Relaxed point defects in AlBO3 (P21/c)

Each is one defect in a periodic cell, named by the atoms that it adds and removes. Nearby atoms may have rearranged, and its site needn't be the most stable one. Unless it was free, the lattice is the bulk crystal's, which may come from another functional.

One interstitial H atom (Al16B16HO48, net moment 1 μB), relaxed in r2SCAN with the lattice free:
81
Lattice="8.7394 -0.0047 -0.0101 10.2305 -7.9575 -4.4795 10.222 7.942 -4.4716" pbc="T T T"
B 19.754 -1.329 -8.075
O 19.093 -0.048 -8.128
B 24.974 -1.349 -7.954
Al 22.415 0.275 -8.046
O 21.162 -1.29 -7.575
Al 17.846 1.162 -7.645
O 18.983 -2.307 -7.307
O 16.672 -0.206 -7.176
O 16.621 2.692 -7.233
O 16.337 -2.517 -7.013
O 23.081 2.503 -6.412
O 22.745 0.192 -6.254
O 22.799 -2.723 -6.186
O 20.434 2.295 -6.142
O 18.355 -3.927 -5.897
O 18.255 1.265 -5.859
O 18.345 4.005 -5.889
Al 21.669 -4.323 -5.797
B 19.006 -2.621 -5.845
Al 21.573 -1.175 -5.786
Al 21.667 3.671 -5.806
B 19.004 5.287 -5.832
B 15.49 -2.649 -5.713
B 15.493 5.305 -5.71
B 14.439 1.332 -5.471
Al 17.108 -5.151 -5.413
Al 16.997 -0.295 -5.38
B 19.671 1.312 -5.375
Al 17.102 2.792 -5.411
O 20.407 -2.609 -5.341
O 20.33 0.038 -5.315
O 20.41 5.225 -5.328
O 18.226 -1.659 -5.071
O 18.238 6.273 -5.066
O 15.874 -6.689 -5.005
O 15.871 1.265 -5.005
H 11.322 -4.527 -4.908
O 15.94 -3.781 -4.942
O 15.929 4.167 -4.941
O 15.59 -1.472 -4.779
O 15.59 6.477 -4.775
O 13.591 -6.473 -4.181
O 13.599 1.463 -4.171
O 13.309 -4.146 -3.991
O 13.249 3.769 -4.001
O 10.949 -6.304 -3.899
O 13.32 -1.266 -3.943
O 10.96 1.675 -3.924
O 13.316 6.672 -3.94
O 8.783 -5.251 -3.618
B 9.52 -1.317 -3.593
O 8.861 -0.036 -3.644
Al 12.179 0.292 -3.576
O 8.77 2.692 -3.614
Al 12.095 -2.791 -3.549
B 14.749 -1.336 -3.48
Al 12.07 5.133 -3.523
B 13.708 -5.303 -3.233
Al 7.612 1.174 -3.169
B 13.696 2.635 -3.235
B 10.19 -5.309 -3.119
Al 7.525 -3.677 -3.138
O 10.931 -1.268 -3.097
B 10.181 2.618 -3.134
Al 7.522 4.275 -3.138
O 10.847 -4.012 -3.046
O 10.824 3.913 -3.018
O 8.765 -2.31 -2.825
O 6.392 2.707 -2.758
O 6.445 -0.196 -2.7
O 6.116 -2.502 -2.531
O 12.859 2.501 -1.936
O 12.507 0.196 -1.774
O 12.575 -2.704 -1.715
O 10.241 2.147 -1.733
O 8.021 1.26 -1.378
Al 11.349 -1.19 -1.305
B 4.214 1.332 -0.994
Al 6.774 -0.298 -0.906
B 9.432 1.257 -0.905
O 10.081 -0.016 -0.807
